Relaxed structures: Pmc21 AlGaN2(100) [wurtzite (11-20)] on Pnma K2SO4(100)

2 cells of AlGaN2(100) on 1 of K2SO4(100), with [010] along [010]; the film is strained by +4.4% and −2.5% in the plane and −0.6% along its normal. The learned potential PET-MAD placed the film on the substrate, for up to three pairs of terminations. DFT then relaxed up to 6 Å on each side of the interface, with the rest of the substrate held and the rest of the film rigid, and the same atoms of each slab alone.

The interface (24 Al, 24 Ga, 20 K, 48 N, 40 O and 10 S atoms), relaxed in r2SCAN+rVV10:
166
Lattice="5.6761 0 0 0 9.9218 0 0 0 50.4" pbc="T T F"
K 4.249 3.037 6.764
O 4.268 5.693 7.116
O 0.194 1.548 8.108
O 2.623 1.56 8.119
K 4.257 8.81 8.131
O 1.417 9.376 8.217
S 1.409 0.87 8.642
S 4.258 5.687 8.593
O 4.255 4.269 9.079
O 3.048 6.364 9.117
O 5.46 6.365 9.132
K 1.418 4.14 9.418
O 1.403 0.972 10.124
K 4.256 1.955 10.404
K 1.421 7.962 10.529
O 4.256 9.091 10.781
K 4.257 5.862 11.786
O 0.206 3.483 11.989
O 2.627 3.475 11.988
O 1.423 5.569 12.014
S 4.257 9.126 12.26
S 1.419 4.166 12.51
O 4.257 0.606 12.751
O 3.049 8.445 12.78
O 5.465 8.445 12.78
K 1.419 0.895 12.977
O 1.419 4.128 13.984
K 4.257 2.959 14.14
K 1.419 6.963 14.319
O 4.257 5.793 14.475
K 4.257 9.027 15.482
O 0.211 1.477 15.679
O 2.627 1.477 15.679
O 1.419 9.316 15.708
S 4.257 5.756 15.948
S 1.419 0.795 16.198
O 4.257 4.355 16.439
O 3.049 6.438 16.467
O 5.465 6.438 16.467
K 1.419 4.066 16.665
O 1.419 0.832 17.671
K 4.257 2.002 17.827
K 1.419 7.92 18.007
O 4.257 9.089 18.163
K 4.257 5.856 19.169
O 0.211 3.484 19.367
O 2.627 3.484 19.367
O 1.419 5.567 19.395
S 4.234 9.121 19.642
S 1.421 4.163 19.893
O 4.163 0.6 20.143
O 3.046 8.383 20.146
O 5.464 8.478 20.165
K 1.327 0.922 20.342
O 1.464 4.121 21.363
K 4.06 3.053 21.625
K 1.412 7.003 21.67
O 4.95 5.68 22.275
O 0.012 1.535 22.825
K 4.003 9.362 22.991
O 1.169 9.357 23.089
O 2.324 1.511 23.505
S 1.036 0.824 23.609
S 4.262 5.735 23.576
O 3.303 6.851 23.566
O 3.637 4.442 23.854
K 1.077 3.847 24.176
O 5.332 6.013 24.639
O 0.561 0.735 25.031
K 1.561 7.771 25.11
N 3.443 0.709 26.508
Al 5.169 1.371 26.494
N 5.17 3.193 26.472
N 3.23 5.63 26.535
Al 4.923 6.299 26.551
N 5.129 8.097 26.582
Al 3.52 3.872 26.744
Al 3.607 8.925 26.934
N 0.47 0.781 28.033
Ga 2.367 1.305 27.988
Ga 0.471 3.781 28.005
N 0.383 5.729 28.006
N 2.368 3.24 28.063
Ga 2.286 6.238 28.052
N 2.357 8.204 28.095
Ga 0.479 8.758 28.069
N 3.355 0.705 29.62
Al 5.179 1.313 29.6
N 5.122 3.198 29.61
N 3.321 5.668 29.636
Al 5.145 6.263 29.607
N 5.112 8.153 29.639
Al 3.299 3.782 29.65
Al 3.293 8.746 29.695
N 0.431 0.777 31.179
Ga 2.336 1.3 31.175
N 2.344 3.247 31.189
Ga 0.44 3.783 31.176
N 0.418 5.732 31.174
Ga 2.32 6.253 31.192
N 2.332 8.203 31.207
Ga 0.438 8.753 31.192
N 3.341 0.702 32.745
Al 5.158 1.308 32.745
N 5.111 3.194 32.744
Al 3.285 3.78 32.745
N 3.341 5.663 32.745
Al 5.158 6.269 32.745
N 5.111 8.155 32.744
Al 3.285 8.741 32.745
N 0.42 0.774 34.307
Ga 2.327 1.293 34.307
N 2.342 3.242 34.306
Ga 0.439 3.783 34.306
N 0.42 5.735 34.307
Ga 2.327 6.254 34.307
N 2.342 8.203 34.306
Ga 0.439 8.744 34.306
N 3.341 0.702 35.869
Al 5.158 1.308 35.869
N 5.111 3.194 35.868
Al 3.285 3.78 35.868
N 3.341 5.663 35.869
Al 5.158 6.269 35.869
N 5.111 8.155 35.868
Al 3.285 8.741 35.868
N 0.42 0.774 37.43
Ga 2.327 1.293 37.43
N 2.342 3.242 37.429
Ga 0.439 3.783 37.429
N 0.42 5.735 37.43
Ga 2.327 6.254 37.43
N 2.342 8.203 37.429
Ga 0.439 8.744 37.429
N 3.337 0.706 38.989
Al 5.154 1.306 38.987
N 5.101 3.19 38.987
Al 3.285 3.784 38.985
N 3.337 5.667 38.989
Al 5.154 6.267 38.987
N 5.101 8.151 38.987
Al 3.285 8.745 38.985
Ga 2.319 1.3 40.524
N 2.352 3.252 40.549
Ga 0.443 3.781 40.523
Ga 2.319 6.261 40.524
N 2.352 8.212 40.549
Ga 0.443 8.742 40.523
N 0.41 0.772 40.55
N 0.41 5.733 40.55
N 3.334 0.701 42.121
Al 5.135 1.302 42.146
N 5.103 3.181 42.12
Al 3.304 3.783 42.145
N 3.334 5.661 42.121
Al 5.135 6.263 42.146
N 5.103 8.142 42.12
Al 3.304 8.744 42.145
Ga 2.138 1.405 43.443
Ga 0.624 3.885 43.441
Ga 2.138 6.366 43.443
Ga 0.624 8.846 43.441
N 0.421 0.734 43.628
N 2.339 3.214 43.627
N 0.421 5.695 43.628
N 2.339 8.175 43.627

The strained slab of Pmc21 AlGaN2(100) [wurtzite (11-20)] alone (24 Al, 24 Ga and 48 N atoms), relaxed in r2SCAN+rVV10:
96
Lattice="5.6761 0 0 0 9.9218 0 0 0 30.24" pbc="T T F"
N 3.337 0.682 6.561
N 5.117 3.162 6.56
N 3.337 5.643 6.561
N 5.117 8.123 6.56
Al 4.974 1.401 6.769
Al 3.48 3.881 6.769
Al 4.974 6.361 6.769
Al 3.48 8.842 6.769
N 0.43 0.765 8.108
Ga 2.317 1.3 8.056
N 2.348 3.246 8.108
Ga 0.46 3.78 8.055
N 0.43 5.726 8.108
Ga 2.317 6.261 8.056
N 2.348 8.207 8.108
Ga 0.46 8.741 8.055
N 3.336 0.716 9.668
Al 5.159 1.31 9.69
N 5.117 3.196 9.667
Al 3.295 3.791 9.69
N 3.336 5.676 9.668
Al 5.159 6.271 9.69
N 5.117 8.157 9.667
Al 3.295 8.752 9.69
N 0.432 0.776 11.235
Ga 2.333 1.306 11.227
N 2.344 3.254 11.233
Ga 0.444 3.789 11.225
N 0.432 5.737 11.235
Ga 2.333 6.266 11.227
N 2.344 8.215 11.233
Ga 0.444 8.75 11.225
N 3.344 0.708 12.79
Al 5.16 1.315 12.79
N 5.113 3.201 12.789
Al 3.288 3.787 12.79
N 3.344 5.669 12.79
Al 5.16 6.276 12.79
N 5.113 8.162 12.789
Al 3.288 8.748 12.79
N 0.422 0.781 14.352
Ga 2.329 1.3 14.352
N 2.344 3.249 14.351
Ga 0.441 3.79 14.351
N 0.422 5.742 14.352
Ga 2.329 6.261 14.352
N 2.344 8.21 14.351
Ga 0.441 8.751 14.351
N 3.344 0.708 15.914
Al 5.16 1.315 15.913
N 5.113 3.201 15.912
Al 3.288 3.787 15.913
N 3.344 5.669 15.914
Al 5.16 6.276 15.913
N 5.113 8.162 15.912
Al 3.288 8.748 15.913
N 0.422 0.781 17.475
Ga 2.329 1.3 17.475
N 2.344 3.249 17.474
Ga 0.441 3.79 17.474
N 0.422 5.742 17.475
Ga 2.329 6.261 17.475
N 2.344 8.21 17.474
Ga 0.441 8.751 17.474
N 3.34 0.713 19.034
Al 5.156 1.313 19.032
N 5.104 3.196 19.032
Al 3.288 3.79 19.03
N 3.34 5.674 19.034
Al 5.156 6.274 19.032
N 5.104 8.157 19.032
Al 3.288 8.751 19.03
N 0.412 0.779 20.595
Ga 2.321 1.306 20.569
N 2.354 3.258 20.594
Ga 0.445 3.787 20.568
N 0.412 5.74 20.595
Ga 2.321 6.267 20.569
N 2.354 8.219 20.594
Ga 0.445 8.748 20.568
N 3.336 0.707 22.166
Al 5.137 1.309 22.191
N 5.105 3.188 22.165
Al 3.306 3.79 22.19
N 3.336 5.668 22.166
Al 5.137 6.27 22.191
N 5.105 8.149 22.165
Al 3.306 8.751 22.19
Ga 2.14 1.412 23.488
Ga 0.626 3.892 23.486
Ga 2.14 6.373 23.488
Ga 0.626 8.853 23.486
N 0.424 0.741 23.673
N 2.341 3.221 23.672
N 0.424 5.702 23.673
N 2.341 8.182 23.672

The interface (24 Al, 24 Ga, 20 K, 48 N, 40 O and 10 S atoms), relaxed in r2SCAN+rVV10:
166
Lattice="5.6761 0 0 0 9.9218 0 0 0 50.4" pbc="T T F"
O 4.25 6.529 6.83
K 1.416 6.907 6.814
K 4.255 9.183 7.858
O 0.205 1.419 8.022
O 2.629 1.413 8.032
O 4.252 4.368 8.015
O 1.412 9.233 7.991
S 4.253 5.831 8.154
S 1.414 0.725 8.505
K 1.42 3.888 8.925
O 3.036 6.262 8.902
O 5.475 6.259 8.896
O 1.407 0.703 9.994
K 4.26 2.004 10.076
K 1.419 7.905 10.355
O 4.256 9.077 10.474
K 4.258 5.894 11.494
O 0.206 3.488 11.669
O 2.627 3.48 11.669
O 1.423 5.571 11.721
S 4.257 9.128 11.948
S 1.419 4.166 12.201
O 4.257 0.606 12.442
O 3.049 8.445 12.47
O 5.465 8.445 12.47
K 1.419 0.895 12.668
O 1.419 4.128 13.674
K 4.257 2.959 13.83
K 1.419 6.963 14.01
O 4.257 5.793 14.166
K 4.257 9.027 15.172
O 0.211 1.477 15.37
O 2.627 1.477 15.37
O 1.419 9.316 15.398
S 4.257 5.756 15.639
S 1.419 0.795 15.889
O 4.257 4.355 16.129
O 3.049 6.438 16.158
O 5.465 6.438 16.158
K 1.419 4.066 16.356
O 1.419 0.832 17.362
K 4.257 2.002 17.518
K 1.419 7.92 17.698
O 4.257 9.089 17.853
K 4.257 5.856 18.86
O 0.211 3.484 19.058
O 2.627 3.484 19.058
O 1.419 5.567 19.086
S 4.242 9.139 19.333
S 1.42 4.167 19.579
O 4.204 0.627 19.816
O 3.043 8.434 19.848
O 5.467 8.493 19.866
K 1.386 0.89 20.026
O 1.434 4.112 21.054
K 4.233 3.004 21.197
K 1.404 6.967 21.422
O 4.405 5.804 21.515
O 0.23 1.438 22.643
K 4.277 8.922 22.628
O 1.524 9.332 22.776
S 4.316 5.793 23.004
O 2.576 1.538 23.24
S 1.339 0.747 23.338
O 3.094 6.509 23.415
O 4.258 4.371 23.462
O 5.518 6.443 23.57
K 1.496 4.26 23.682
O 0.903 0.624 24.788
K 4.549 2.231 24.762
N 1.405 3.015 26.422
N 3.272 0.556 26.474
Al 1.54 1.176 26.452
N 3.173 5.511 26.529
N 1.465 8.03 26.518
Al 1.556 6.279 26.695
Al 3.108 8.717 26.71
Al 2.969 3.789 26.85
N 0.48 0.659 27.976
Ga 4.249 1.146 27.994
N 4.197 3.102 28.046
Ga 0.406 3.631 27.964
N 0.439 5.587 28.022
Ga 4.237 6.14 27.989
N 4.229 8.079 28.049
Ga 0.434 8.641 27.989
N 3.232 0.577 29.592
Al 1.411 1.178 29.563
N 1.449 3.068 29.569
Al 3.273 3.657 29.645
N 3.225 5.54 29.601
Al 1.399 6.135 29.609
N 1.448 8.021 29.596
Al 3.269 8.615 29.622
N 0.467 0.646 31.136
Ga 4.238 1.166 31.148
Ga 0.45 3.647 31.145
Ga 0.45 8.618 31.15
N 4.226 3.115 31.167
N 0.456 5.595 31.155
Ga 4.235 6.137 31.153
N 4.224 8.084 31.162
N 3.227 0.584 32.711
Al 1.402 1.17 32.711
N 1.458 3.053 32.712
Al 3.274 3.659 32.712
N 3.227 5.545 32.711
Al 1.402 6.131 32.711
N 1.458 8.014 32.712
Al 3.274 8.62 32.712
N 0.458 0.633 34.273
Ga 4.231 1.174 34.273
N 4.212 3.126 34.274
Ga 0.443 3.645 34.273
N 0.458 5.593 34.273
Ga 4.231 6.134 34.273
N 4.212 8.086 34.274
Ga 0.443 8.605 34.273
N 3.227 0.584 35.834
Al 1.402 1.17 35.834
N 1.458 3.053 35.835
Al 3.274 3.659 35.835
N 3.227 5.545 35.834
Al 1.402 6.131 35.834
N 1.458 8.014 35.835
Al 3.274 8.62 35.835
N 0.458 0.633 37.396
Ga 4.231 1.174 37.396
N 4.212 3.126 37.397
Ga 0.443 3.645 37.397
N 0.458 5.593 37.396
Ga 4.231 6.134 37.396
N 4.212 8.086 37.397
Ga 0.443 8.605 37.397
N 3.218 0.58 38.953
Al 1.402 1.174 38.952
N 1.454 3.057 38.956
Al 3.27 3.658 38.954
N 3.218 5.541 38.953
Al 1.402 6.135 38.952
N 1.454 8.018 38.956
Al 3.27 8.618 38.954
N 0.468 0.642 40.516
Ga 4.235 1.171 40.49
N 4.202 3.123 40.517
Ga 0.435 3.651 40.491
N 0.468 5.603 40.516
Ga 4.235 6.132 40.49
N 4.202 8.084 40.517
Ga 0.435 8.612 40.491
N 3.219 0.571 42.086
Al 1.42 1.173 42.112
N 1.45 3.052 42.088
Al 3.251 3.653 42.113
N 3.219 5.532 42.086
Al 1.42 6.134 42.112
N 1.45 8.012 42.088
Al 3.251 8.614 42.113
Ga 4.416 1.276 43.408
Ga 0.254 3.756 43.41
Ga 4.416 6.237 43.408
Ga 0.254 8.717 43.41
N 0.455 0.604 43.594
N 4.214 3.085 43.595
N 0.455 5.565 43.594
N 4.214 8.046 43.595

The interface (24 Al, 24 Ga, 20 K, 48 N, 40 O and 10 S atoms), relaxed in r2SCAN+rVV10:
166
Lattice="5.6761 0 0 0 9.9218 0 0 0 50.4" pbc="T T F"
K 4.249 3.037 6.605
O 4.268 5.693 6.957
O 0.194 1.548 7.95
O 2.623 1.56 7.96
K 4.257 8.81 7.972
O 1.417 9.376 8.059
S 4.258 5.687 8.434
S 1.409 0.87 8.483
O 4.255 4.269 8.921
O 3.048 6.364 8.958
O 5.46 6.365 8.973
K 1.418 4.14 9.259
O 1.403 0.972 9.965
K 4.256 1.955 10.246
K 1.421 7.962 10.37
O 4.256 9.091 10.622
K 4.257 5.862 11.628
O 0.206 3.483 11.831
O 2.627 3.475 11.83
O 1.423 5.569 11.856
S 4.257 9.126 12.101
S 1.419 4.166 12.352
O 4.257 0.606 12.592
O 3.049 8.445 12.621
O 5.465 8.445 12.621
K 1.419 0.895 12.819
O 1.419 4.128 13.825
K 4.257 2.959 13.981
K 1.419 6.963 14.16
O 4.257 5.793 14.316
K 4.257 9.027 15.323
O 0.211 1.477 15.521
O 2.627 1.477 15.521
O 1.419 9.316 15.549
S 4.257 5.756 15.79
S 1.419 0.795 16.039
O 4.257 4.355 16.28
O 3.049 6.438 16.308
O 5.465 6.438 16.308
K 1.419 4.066 16.506
O 1.419 0.832 17.512
K 4.257 2.002 17.669
K 1.419 7.92 17.848
O 4.257 9.089 18.004
K 4.257 5.856 19.01
O 0.211 3.484 19.208
O 2.627 3.484 19.208
O 1.419 5.567 19.237
S 4.273 9.152 19.481
S 1.418 4.165 19.734
O 4.312 0.64 19.957
O 3.048 8.509 20.022
O 5.474 8.451 20.006
K 1.462 0.971 20.186
O 1.393 4.117 21.208
K 4.365 2.999 21.451
K 1.46 6.957 21.508
O 3.967 5.657 21.65
K 4.336 9.261 22.66
O 2.728 1.472 22.805
O 0.324 1.446 22.998
S 4.161 5.806 23.111
O 5.187 6.849 23.331
O 1.587 9.342 23.361
S 1.58 0.89 23.52
O 4.574 4.519 23.712
O 2.878 6.249 23.728
K 1.552 3.906 23.953
O 1.675 1.283 24.976
K 1.13 7.501 25.055
Ga 2.696 0.871 26.614
N 4.494 1.459 26.676
N 2.666 4.002 26.662
N 4.642 6.52 26.714
N 2.648 8.927 26.725
Ga 4.385 3.274 26.797
Ga 2.958 5.785 26.905
Ga 4.348 8.323 26.973
Al 5.505 0.952 28.144
N 1.639 1.535 28.146
Al 1.697 3.403 28.143
N 5.567 4.018 28.154
Al 5.577 5.896 28.187
N 1.7 6.507 28.191
Al 1.72 8.399 28.224
N 5.595 8.995 28.237
Ga 2.672 0.951 29.724
N 4.582 1.47 29.762
Ga 4.562 3.411 29.762
N 2.651 3.943 29.751
Ga 2.697 5.889 29.793
N 4.606 6.426 29.775
Ga 4.568 8.381 29.816
N 2.669 8.916 29.792
Al 5.528 0.946 31.315
N 1.674 1.527 31.312
Al 1.725 3.405 31.316
N 5.583 4.01 31.314
Al 5.536 5.891 31.33
N 1.673 6.495 31.326
Al 1.726 8.382 31.333
N 5.59 8.982 31.338
Ga 2.685 0.933 32.882
N 4.589 1.474 32.882
Ga 4.573 3.423 32.883
N 2.666 3.942 32.883
Ga 2.685 5.894 32.882
N 4.589 6.435 32.882
Ga 4.573 8.384 32.883
N 2.666 8.903 32.883
Al 5.532 0.936 34.444
N 1.681 1.522 34.444
Al 1.728 3.408 34.445
N 5.588 4.015 34.445
Al 5.532 5.897 34.444
N 1.681 6.483 34.444
Al 1.728 8.369 34.445
N 5.588 8.975 34.445
Ga 2.685 0.933 36.005
N 4.589 1.474 36.006
Ga 4.573 3.423 36.006
N 2.666 3.942 36.007
Ga 2.685 5.894 36.005
N 4.589 6.435 36.006
Ga 4.573 8.384 36.006
N 2.666 8.903 36.007
Al 5.532 0.936 37.567
N 1.681 1.522 37.567
Al 1.728 3.408 37.568
N 5.588 4.015 37.568
Al 5.532 5.897 37.567
N 1.681 6.483 37.567
Al 1.728 8.369 37.568
N 5.588 8.975 37.568
Ga 2.69 0.937 39.127
N 4.59 1.47 39.124
Ga 4.575 3.42 39.126
N 2.674 3.947 39.124
Ga 2.69 5.898 39.127
N 4.59 6.431 39.124
Ga 4.575 8.381 39.126
N 2.674 8.908 39.124
Al 5.54 0.93 40.662
N 1.687 1.523 40.689
Al 1.725 3.41 40.663
N 5.577 4.004 40.689
Al 5.54 5.891 40.662
N 1.687 6.484 40.689
Al 1.725 8.371 40.663
N 5.577 8.965 40.689
N 4.59 1.476 42.248
N 2.674 3.956 42.25
N 4.59 6.437 42.248
N 2.674 8.917 42.25
Ga 2.704 0.942 42.301
Ga 4.559 3.422 42.299
Ga 2.704 5.903 42.301
Ga 4.559 8.383 42.299
Al 0.049 0.839 43.575
Al 1.538 3.318 43.576
Al 0.049 5.8 43.575
Al 1.538 8.279 43.576
N 1.681 1.56 43.791
N 5.581 4.04 43.789
N 1.681 6.521 43.791
N 5.581 9.001 43.789

The strained slab of Pmc21 AlGaN2(100) [wurtzite (11-20)] alone (24 Al, 24 Ga and 48 N atoms), relaxed in r2SCAN+rVV10:
96
Lattice="5.6761 0 0 0 9.9218 0 0 0 30.24" pbc="T T F"
N 4.578 1.516 6.569
N 2.679 3.997 6.569
N 4.578 6.477 6.569
N 2.679 8.957 6.569
Ga 2.858 0.85 6.736
Ga 4.4 3.33 6.736
Ga 2.858 5.811 6.736
Ga 4.4 8.291 6.736
Al 5.545 0.949 8.045
Al 1.712 3.429 8.045
Al 5.545 5.91 8.045
Al 1.712 8.39 8.045
N 1.669 1.552 8.075
N 5.589 4.033 8.075
N 1.669 6.513 8.075
N 5.589 8.994 8.075
N 4.597 1.476 9.65
N 4.597 6.437 9.65
Ga 2.69 0.944 9.661
Ga 4.568 3.425 9.662
N 2.661 3.956 9.65
Ga 2.69 5.905 9.661
Ga 4.568 8.386 9.662
N 2.661 8.917 9.65
Al 5.532 0.946 11.204
N 1.673 1.541 11.208
Al 1.725 3.423 11.204
N 5.586 4.024 11.207
Al 5.532 5.907 11.204
N 1.673 6.502 11.208
Al 1.725 8.384 11.204
N 5.586 8.985 11.207
Ga 2.686 0.944 12.764
N 4.59 1.485 12.765
Ga 4.574 3.434 12.765
N 2.667 3.953 12.765
Ga 2.686 5.905 12.764
N 4.59 6.446 12.765
Ga 4.574 8.395 12.765
N 2.667 8.914 12.765
Al 5.533 0.947 14.326
N 1.682 1.533 14.326
Al 1.729 3.419 14.327
N 5.589 4.025 14.327
Al 5.533 5.908 14.326
N 1.682 6.494 14.326
Al 1.729 8.38 14.327
N 5.589 8.986 14.327
Ga 2.686 0.944 15.888
N 4.59 1.485 15.888
Ga 4.574 3.434 15.888
N 2.667 3.953 15.889
Ga 2.686 5.905 15.888
N 4.59 6.446 15.888
Ga 4.574 8.395 15.888
N 2.667 8.914 15.889
Al 5.533 0.947 17.449
N 1.682 1.533 17.449
Al 5.533 5.908 17.449
N 1.682 6.494 17.449
Al 1.729 3.419 17.45
N 5.589 4.025 17.45
Al 1.729 8.38 17.45
N 5.589 8.986 17.45
Ga 2.691 0.948 19.009
N 4.591 1.481 19.006
Ga 4.576 3.431 19.008
N 2.675 3.958 19.006
Ga 2.691 5.908 19.009
N 4.591 6.442 19.006
Ga 4.576 8.392 19.008
N 2.675 8.919 19.006
Al 5.541 0.941 20.544
Al 1.726 3.421 20.545
Al 5.541 5.902 20.544
Al 1.726 8.382 20.545
N 1.688 1.534 20.571
N 5.578 4.015 20.571
N 1.688 6.495 20.571
N 5.578 8.976 20.571
N 4.59 1.487 22.13
N 2.675 3.967 22.132
N 4.59 6.448 22.13
N 2.675 8.928 22.132
Ga 2.705 0.953 22.183
Ga 4.56 3.433 22.181
Ga 2.705 5.913 22.183
Ga 4.56 8.394 22.181
Al 0.05 0.85 23.457
Al 1.539 3.329 23.458
Al 0.05 5.811 23.457
Al 1.539 8.29 23.458
N 1.682 1.571 23.673
N 5.582 4.051 23.671
N 1.682 6.532 23.673
N 5.582 9.012 23.671
